Relaxed structures from a DFT study of the etch step *CoBr + *Br → CoBr2(g) (the Co is an adatom, and takes Br from the terrace) on Co(0001) with 1.2 Br per nm² on its terrace

They can include metastable forms and reference structures, such as a clean host or a free molecule. Learned potentials proposed many of the starting structures, and made any amorphous part.

A slab (Br2Co65, net moment 117.6 μB), relaxed in r2SCAN+rVV10 with the first 32 atoms held:
67
Lattice="9.8533 0 0 -4.9267 8.5332 0 0 0 22.5" pbc="T T F"
Co 0 1.422 6
Co 2.463 1.422 6
Co 4.927 1.422 6
Co 7.39 1.422 6
Co -1.232 3.555 6
Co 1.232 3.555 6
Co 3.695 3.555 6
Co 6.158 3.555 6
Co -2.463 5.689 6
Co 0 5.689 6
Co 2.463 5.689 6
Co 4.927 5.689 6
Co -3.695 7.822 6
Co -1.232 7.822 6
Co 1.232 7.822 6
Co 3.695 7.822 6
Co 1.232 0.711 8.001
Co 3.695 0.711 8.001
Co 6.158 0.711 8.001
Co 8.622 0.711 8.001
Co 0 2.844 8.001
Co 2.463 2.844 8.001
Co 4.927 2.844 8.001
Co 7.39 2.844 8.001
Co -1.232 4.978 8.001
Co 1.232 4.978 8.001
Co 3.695 4.978 8.001
Co 6.158 4.978 8.001
Co -2.463 7.111 8.001
Co 0 7.111 8.001
Co 2.463 7.111 8.001
Co 4.927 7.111 8.001
Co 4.922 1.425 10.047
Co -1.264 3.587 10.026
Co 1.231 3.573 10.042
Co 3.714 3.571 10.014
Co 0.015 1.399 10.053
Co 2.436 1.404 10.063
Co 7.39 1.429 10.052
Co 6.154 3.578 10.067
Co -2.47 5.704 10.108
Co -0.008 5.679 10.095
Co 2.451 5.686 10.068
Co 4.931 5.703 10.071
Co -3.692 7.845 10.124
Co -1.233 7.813 10.063
Co 1.226 7.818 10.058
Co 3.686 7.819 10.058
Co -0.08 2.849 11.885
Co 2.541 2.856 11.911
Co 3.704 0.711 11.966
Co 6.15 0.71 11.976
Co 8.608 0.71 11.975
Co 4.935 2.84 11.966
Co 7.367 2.824 11.964
Co 3.674 4.976 11.978
Co 0.022 7.113 11.979
Co 2.456 7.095 11.985
Co 4.899 7.125 11.986
Co -2.451 7.157 12.045
Co 1.238 4.944 12.089
Co -1.184 4.951 12.088
Co 6.115 4.971 12.051
Co 1.226 0.773 12.229
Co 1.2 2.982 13.697
Br -2.507 5.71 14.06
Br 1.126 0.892 14.786

A slab (Br2Co65, net moment 117.5 μB), relaxed in r2SCAN+rVV10 with the first 32 atoms held:
67
Lattice="9.8533 0 0 -4.9267 8.5332 0 0 0 22.5" pbc="T T F"
Co 0 1.422 6
Co 2.463 1.422 6
Co 4.927 1.422 6
Co 7.39 1.422 6
Co -1.232 3.555 6
Co 1.232 3.555 6
Co 3.695 3.555 6
Co 6.158 3.555 6
Co -2.463 5.689 6
Co 0 5.689 6
Co 2.463 5.689 6
Co 4.927 5.689 6
Co -3.695 7.822 6
Co -1.232 7.822 6
Co 1.232 7.822 6
Co 3.695 7.822 6
Co 1.232 0.711 8.001
Co 3.695 0.711 8.001
Co 6.158 0.711 8.001
Co 8.622 0.711 8.001
Co 0 2.844 8.001
Co 2.463 2.844 8.001
Co 4.927 2.844 8.001
Co 7.39 2.844 8.001
Co -1.232 4.978 8.001
Co 1.232 4.978 8.001
Co 3.695 4.978 8.001
Co 6.158 4.978 8.001
Co -2.463 7.111 8.001
Co 0 7.111 8.001
Co 2.463 7.111 8.001
Co 4.927 7.111 8.001
Co -0.026 5.703 10.01
Co 2.461 5.701 10.044
Co 4.942 5.704 10.007
Co -0.016 1.421 10.09
Co 2.459 1.45 10.107
Co 4.932 1.422 10.051
Co 7.39 1.422 10.092
Co 1.235 3.528 10.06
Co 3.665 3.541 10.063
Co -1.235 3.559 10.083
Co 6.157 3.555 10.059
Co -2.47 5.702 10.052
Co -3.702 7.84 10.054
Co -1.235 7.838 10.064
Co 1.236 7.811 10.075
Co 3.679 7.825 10.088
Co 1.144 4.981 11.906
Co 3.779 5.002 11.907
Co 1.249 0.705 11.983
Co 3.703 0.714 11.986
Co 6.134 0.681 11.977
Co 4.931 2.843 11.965
Co -0.016 2.851 12.034
Co 7.376 2.852 12.044
Co -1.252 5.014 11.966
Co 6.17 4.979 11.963
Co -2.47 7.125 11.976
Co 0.007 7.108 11.994
Co 4.916 7.114 11.982
Co 8.618 0.687 12.059
Co 2.462 7.07 12.098
Co 2.472 2.895 12.207
Co 2.454 5.074 13.701
Br 8.589 2.115 14.066
Br 2.7 2.971 14.758

A slab (Br2Co65, net moment 117.6 μB), relaxed in r2SCAN+rVV10 with the first 32 atoms held:
67
Lattice="9.8533 0 0 -4.9267 8.5332 0 0 0 22.5" pbc="T T F"
Co 0 1.422 6
Co 2.463 1.422 6
Co 4.927 1.422 6
Co 7.39 1.422 6
Co -1.232 3.555 6
Co 1.232 3.555 6
Co 3.695 3.555 6
Co 6.158 3.555 6
Co -2.463 5.689 6
Co 0 5.689 6
Co 2.463 5.689 6
Co 4.927 5.689 6
Co -3.695 7.822 6
Co -1.232 7.822 6
Co 1.232 7.822 6
Co 3.695 7.822 6
Co 1.232 0.711 8.001
Co 3.695 0.711 8.001
Co 6.158 0.711 8.001
Co 8.622 0.711 8.001
Co 0 2.844 8.001
Co 2.463 2.844 8.001
Co 4.927 2.844 8.001
Co 7.39 2.844 8.001
Co -1.232 4.978 8.001
Co 1.232 4.978 8.001
Co 3.695 4.978 8.001
Co 6.158 4.978 8.001
Co -2.463 7.111 8.001
Co 0 7.111 8.001
Co 2.463 7.111 8.001
Co 4.927 7.111 8.001
Co 1.214 3.531 10.025
Co -3.692 7.813 10.044
Co 1.21 7.822 10.037
Co 3.71 7.843 10.017
Co -0.004 1.431 10.064
Co 2.471 1.42 10.052
Co 4.923 1.429 10.059
Co 7.382 1.431 10.069
Co -1.234 3.564 10.114
Co 3.684 3.589 10.093
Co 6.161 3.554 10.059
Co -2.462 5.678 10.077
Co -0.022 5.703 10.066
Co 2.472 5.684 10.055
Co 4.897 5.683 10.097
Co -1.231 7.824 10.078
Co 1.208 4.917 11.902
Co 2.498 7.185 11.908
Co 1.237 0.706 11.962
Co 3.698 0.705 11.99
Co 6.144 0.699 11.994
Co 8.621 0.711 11.966
Co 0.013 2.814 12.043
Co 2.453 2.83 11.967
Co 4.911 2.84 11.967
Co 7.337 2.823 12.039
Co 6.131 4.993 11.969
Co -2.463 7.11 11.981
Co 4.938 7.128 11.974
Co -1.24 5.027 12.114
Co 0.012 7.11 12.086
Co 3.662 4.986 12.206
Co 1.625 6.192 13.703
Br -1.27 3.471 14.066
Br 3.299 4.933 14.761

A slab (Br2Co65, net moment 117.1 μB), relaxed in r2SCAN+rVV10 with the first 32 atoms held:
67
Lattice="9.8533 0 0 -4.9267 8.5332 0 0 0 22.5" pbc="T T F"
Co 0 1.422 6
Co 2.463 1.422 6
Co 4.927 1.422 6
Co 7.39 1.422 6
Co -1.232 3.555 6
Co 1.232 3.555 6
Co 3.695 3.555 6
Co 6.158 3.555 6
Co -2.463 5.689 6
Co 0 5.689 6
Co 2.463 5.689 6
Co 4.927 5.689 6
Co -3.695 7.822 6
Co -1.232 7.822 6
Co 1.232 7.822 6
Co 3.695 7.822 6
Co 1.232 0.711 8.001
Co 3.695 0.711 8.001
Co 6.158 0.711 8.001
Co 8.622 0.711 8.001
Co 0 2.844 8.001
Co 2.463 2.844 8.001
Co 4.927 2.844 8.001
Co 7.39 2.844 8.001
Co -1.232 4.978 8.001
Co 1.232 4.978 8.001
Co 3.695 4.978 8.001
Co 6.158 4.978 8.001
Co -2.463 7.111 8.001
Co 0 7.111 8.001
Co 2.463 7.111 8.001
Co 4.927 7.111 8.001
Co -2.481 5.697 10.033
Co 2.471 5.698 10.033
Co -0.006 1.441 10.094
Co 2.464 1.422 10.056
Co 4.922 1.427 10.06
Co 7.379 1.421 10.057
Co -1.218 3.544 10.072
Co 1.208 3.545 10.072
Co 3.687 3.564 10.057
Co 6.157 3.563 10.057
Co -0.006 5.712 10.069
Co 4.922 5.699 10.062
Co -3.699 7.835 10.057
Co -1.223 7.813 10.088
Co 1.213 7.813 10.089
Co 3.69 7.835 10.058
Co 1.234 0.715 11.982
Co 3.689 0.716 11.978
Co 6.156 0.717 11.98
Co 8.61 0.714 11.984
Co 2.471 2.851 11.979
Co 4.923 2.852 11.978
Co 7.375 2.851 11.98
Co -1.274 4.981 11.952
Co 1.266 4.982 11.952
Co 3.696 4.978 11.983
Co 6.149 4.977 11.982
Co -2.478 7.097 11.978
Co 2.47 7.098 11.978
Co 4.922 7.113 11.981
Co -0.003 2.858 12.142
Co -0.004 7.125 12.125
Co -0.003 4.925 13.884
Br 0.023 2.704 14.62
Br -0.032 7.14 14.616

A slab (Br2Co65, net moment 117.5 μB), relaxed in r2SCAN+rVV10 with the first 32 atoms held:
67
Lattice="9.8533 0 0 -4.9267 8.5332 0 0 0 22.5" pbc="T T F"
Co 0 1.422 6
Co 2.463 1.422 6
Co 4.927 1.422 6
Co 7.39 1.422 6
Co -1.232 3.555 6
Co 1.232 3.555 6
Co 3.695 3.555 6
Co 6.158 3.555 6
Co -2.463 5.689 6
Co 0 5.689 6
Co 2.463 5.689 6
Co 4.927 5.689 6
Co -3.695 7.822 6
Co -1.232 7.822 6
Co 1.232 7.822 6
Co 3.695 7.822 6
Co 1.232 0.711 8.001
Co 3.695 0.711 8.001
Co 6.158 0.711 8.001
Co 8.622 0.711 8.001
Co 0 2.844 8.001
Co 2.463 2.844 8.001
Co 4.927 2.844 8.001
Co 7.39 2.844 8.001
Co -1.232 4.978 8.001
Co 1.232 4.978 8.001
Co 3.695 4.978 8.001
Co 6.158 4.978 8.001
Co -2.463 7.111 8.001
Co 0 7.111 8.001
Co 2.463 7.111 8.001
Co 4.927 7.111 8.001
Co 2.458 1.406 10.025
Co -0.041 5.699 10.035
Co 2.479 5.693 10.047
Co -3.71 7.812 10.041
Co 1.224 7.821 10.041
Co -0.005 1.443 10.081
Co 4.915 1.436 10.065
Co 7.39 1.427 10.053
Co 1.217 3.547 10.053
Co 6.149 3.544 10.074
Co -1.222 3.566 10.12
Co 3.699 3.578 10.102
Co -2.474 5.675 10.074
Co 4.902 5.683 10.095
Co -1.244 7.823 10.052
Co 3.69 7.833 10.055
Co 2.458 2.765 11.934
Co 1.216 5.051 11.892
Co 1.223 0.699 11.967
Co 3.693 0.689 11.968
Co 6.154 0.714 11.963
Co 8.618 0.701 11.977
Co 7.378 2.829 11.984
Co 6.147 4.983 11.978
Co -2.477 7.107 11.972
Co 0.001 7.133 11.966
Co 2.455 7.12 11.982
Co 4.916 7.117 11.981
Co 0.026 2.835 12.139
Co 4.929 2.832 12.063
Co -1.227 4.998 12.083
Co 3.652 4.975 12.183
Co 1.694 3.935 13.801
Br -0.647 3.821 14.392
Br 4.041 3.811 14.388

A slab (Br2Co65, net moment 117.5 μB), relaxed in r2SCAN+rVV10 with the first 32 atoms held:
67
Lattice="9.8533 0 0 -4.9267 8.5332 0 0 0 22.5" pbc="T T F"
Co 0 1.422 6
Co 2.463 1.422 6
Co 4.927 1.422 6
Co 7.39 1.422 6
Co -1.232 3.555 6
Co 1.232 3.555 6
Co 3.695 3.555 6
Co 6.158 3.555 6
Co -2.463 5.689 6
Co 0 5.689 6
Co 2.463 5.689 6
Co 4.927 5.689 6
Co -3.695 7.822 6
Co -1.232 7.822 6
Co 1.232 7.822 6
Co 3.695 7.822 6
Co 1.232 0.711 8.001
Co 3.695 0.711 8.001
Co 6.158 0.711 8.001
Co 8.622 0.711 8.001
Co 0 2.844 8.001
Co 2.463 2.844 8.001
Co 4.927 2.844 8.001
Co 7.39 2.844 8.001
Co -1.232 4.978 8.001
Co 1.232 4.978 8.001
Co 3.695 4.978 8.001
Co 6.158 4.978 8.001
Co -2.463 7.111 8.001
Co 0 7.111 8.001
Co 2.463 7.111 8.001
Co 4.927 7.111 8.001
Co -0.029 5.691 10.045
Co 2.479 5.69 10.046
Co -3.702 7.816 10.042
Co -1.241 7.825 10.05
Co 1.226 7.821 10.04
Co -0.007 1.427 10.062
Co 2.458 1.424 10.058
Co 4.914 1.432 10.063
Co 7.391 1.432 10.063
Co 1.225 3.546 10.066
Co 6.152 3.543 10.08
Co -1.238 3.571 10.106
Co 3.692 3.571 10.104
Co -2.465 5.679 10.077
Co 4.914 5.679 10.079
Co 3.692 7.825 10.05
Co 1.224 5.041 11.921
Co 1.227 0.696 11.97
Co 3.697 0.681 11.968
Co 6.154 0.71 11.962
Co 8.611 0.682 11.969
Co 0.002 2.794 12.045
Co 2.457 2.789 12.029
Co 4.937 2.824 12.04
Co 7.372 2.826 12.036
Co 6.152 4.988 11.975
Co -2.473 7.111 11.972
Co 0.004 7.12 11.97
Co 2.449 7.119 11.971
Co 4.924 7.111 11.974
Co -1.223 4.998 12.093
Co 3.672 4.994 12.101
Co 1.256 3.789 13.822
Br -1.136 3.646 14.303
Br 3.648 3.638 14.302
